Relaxed structures: P-31m BaSb2O6(10-11) on P42/nmc ZrO2(001)

1 cell of BaSb2O6(10-11) on 3 of ZrO2(001), with [1-210] along [110]; the film is strained by +3.5% and −4.3% in the plane and +1.0% along its normal. The learned potential PET-MAD placed the film on the substrate, for up to three pairs of terminations. DFT then relaxed up to 6 Å on each side of the interface, with the rest of the substrate held and the rest of the film rigid, and the same atoms of each slab alone.

The interface (6 Ba, 78 O, 12 Sb and 21 Zr atoms), relaxed in r2SCAN+rVV10:
117
Lattice="3.5958 3.5958 0 -7.1917 3.5958 0 0 0 53.76" pbc="T T F"
O -5.412 3.603 7.363
O -1.817 3.603 7.363
O 1.779 3.604 7.363
Zr -1.815 1.804 8.311
Zr 1.781 1.804 8.311
Zr -1.815 5.4 8.311
O -3.612 1.808 9.248
O -0.016 1.808 9.248
O -3.612 5.404 9.248
O -5.41 3.605 9.98
O -1.814 3.605 9.98
O 1.781 3.605 9.98
Zr -3.615 3.597 10.951
Zr -0.019 3.597 10.951
Zr 3.577 3.597 10.951
O -0.006 1.799 11.956
O -3.602 5.395 11.956
O -0.006 5.395 11.956
O -5.395 3.596 12.561
O -1.799 3.596 12.561
O 1.796 3.596 12.561
Zr -1.798 1.798 13.57
Zr 1.798 1.798 13.57
Zr -1.798 5.394 13.57
O -3.596 1.798 14.611
O 0 1.798 14.611
O -3.596 5.394 14.611
O -5.394 3.596 15.13
O -1.798 3.596 15.13
O 1.798 3.596 15.13
Zr 0 0 16.171
Zr -3.596 3.596 16.171
Zr 0 3.596 16.171
O -3.596 1.798 17.212
O 0 1.798 17.212
O -3.596 5.394 17.212
O -5.394 3.596 17.73
O -1.798 3.596 17.73
O 1.798 3.596 17.73
Zr -1.798 1.798 18.771
Zr 1.798 1.798 18.771
Zr -1.798 5.394 18.771
O -0.022 1.587 19.751
O -3.577 5.428 19.829
O 0.005 5.365 19.807
O -5.365 3.572 20.347
O -1.775 3.584 20.281
O 1.714 3.472 20.443
Zr -3.544 3.699 21.325
Zr -3.587 7.156 21.319
Zr -0.048 3.777 21.479
O -0.283 1.797 22.335
O -3.503 2.012 22.359
O -4.021 5.331 22.466
O -1.768 3.93 22.85
O -5.84 3.437 22.992
O 1.301 3.646 23.283
Zr -1.879 2.013 23.762
Zr 1.368 1.653 23.992
Zr -2.501 5.415 24.278
O -3.088 3.356 24.84
O -0.354 1.8 25.018
O -4.245 5.83 25.063
O -5.635 3.566 25.612
O -0.952 4.796 25.934
Sb -4.005 3.061 26.541
O -2.221 2.402 27.188
Ba 2.903 3.761 27.206
O -3.425 4.67 27.5
Sb -1.506 4.116 27.805
O -4.826 2.427 28.236
O 0.277 3.311 28.22
O -0.373 0.974 29.677
O -1.746 3.744 29.748
Sb -0.012 2.853 30.161
O 1.882 2.29 30.478
Ba -4.172 3.356 30.759
O 0.634 4.481 31.063
Sb 2.517 3.907 31.413
O -0.693 2.183 31.914
O -2.94 6.618 31.887
O 2.16 3.421 33.315
O -3.682 4.257 33.287
Sb -3.298 6.131 33.788
O -1.403 5.564 34.131
Ba -0.238 3.068 34.416
O -6.266 4.17 34.703
Sb -4.371 3.603 35.044
O -2.636 2.718 35.518
O -3.984 5.475 35.545
O -4.727 3.117 36.946
O 0.219 3.953 36.918
Sb -2.994 2.231 37.419
O -1.099 1.664 37.762
Ba -3.53 6.36 38.047
O -2.366 3.865 38.334
Sb -0.471 3.298 38.675
O 1.264 2.414 39.149
O -0.084 5.171 39.176
O -6.669 3.649 40.55
O -0.827 2.813 40.577
Sb 0.906 1.927 41.051
O -4.391 4.956 41.393
Ba -3.272 2.422 41.615
O 1.547 3.558 41.969
Sb -3.76 6.586 42.325
O 0.242 1.268 42.831
O -2.025 5.746 42.779
O -2.738 3.325 43.982
O -4.088 6.076 44.252
Sb -2.348 5.158 44.667
O -0.446 4.528 44.787
Ba 0.626 2.085 45.341
O -5.17 3.099 45.645
Sb -3.244 2.51 45.689
O -1.807 1.498 46.336
O -2.877 4.32 46.382

The strained slab of P-31m BaSb2O6(10-11) alone (6 Ba, 36 O and 12 Sb atoms), relaxed in r2SCAN+rVV10:
54
Lattice="3.5958 3.5958 0 -7.1917 3.5958 0 0 0 33.6" pbc="T T F"
O -5.535 4.295 6.711
O -0.86 5.081 6.673
O -2.175 2.719 7.394
Sb -4.102 3.294 7.364
Ba 2.796 3.729 7.697
O -3.307 4.876 8.254
Sb -1.41 4.251 8.378
O 0.327 3.331 8.787
O -4.613 2.485 9.064
O -0.401 0.954 10.208
O -1.729 3.659 10.257
Sb 0.004 2.824 10.713
O 1.887 2.263 11.063
Ba -4.08 3.395 11.429
O 0.635 4.45 11.639
Sb 2.524 3.893 11.982
O -0.685 2.17 12.484
O -2.932 6.604 12.456
O 2.168 3.407 13.885
O -3.674 4.243 13.857
Sb -3.29 6.117 14.358
O -1.395 5.551 14.7
Ba -0.23 3.054 14.986
O -6.258 4.156 15.272
Sb -4.363 3.589 15.613
O -2.628 2.704 16.087
O -3.977 5.461 16.115
O -4.72 3.103 17.516
O 0.226 3.939 17.488
Sb -2.986 2.217 17.989
O -1.091 1.651 18.331
Ba -3.522 6.346 18.617
O -2.358 3.852 18.904
Sb -0.463 3.284 19.244
O 1.272 2.4 19.718
O -0.077 5.157 19.746
O -0.82 2.799 21.147
O -6.661 3.635 21.119
Sb 0.914 1.913 21.62
O -4.383 4.942 21.963
Ba -3.264 2.408 22.185
O 1.555 3.544 22.539
Sb -3.752 6.572 22.895
O -2.017 5.732 23.349
O 0.25 1.255 23.4
O -2.73 3.311 24.552
O -4.08 6.062 24.822
Sb -2.34 5.144 25.237
O -0.438 4.514 25.357
Ba 0.633 2.071 25.911
O -5.163 3.085 26.215
Sb -3.236 2.496 26.258
O -1.799 1.484 26.905
O -2.869 4.306 26.951
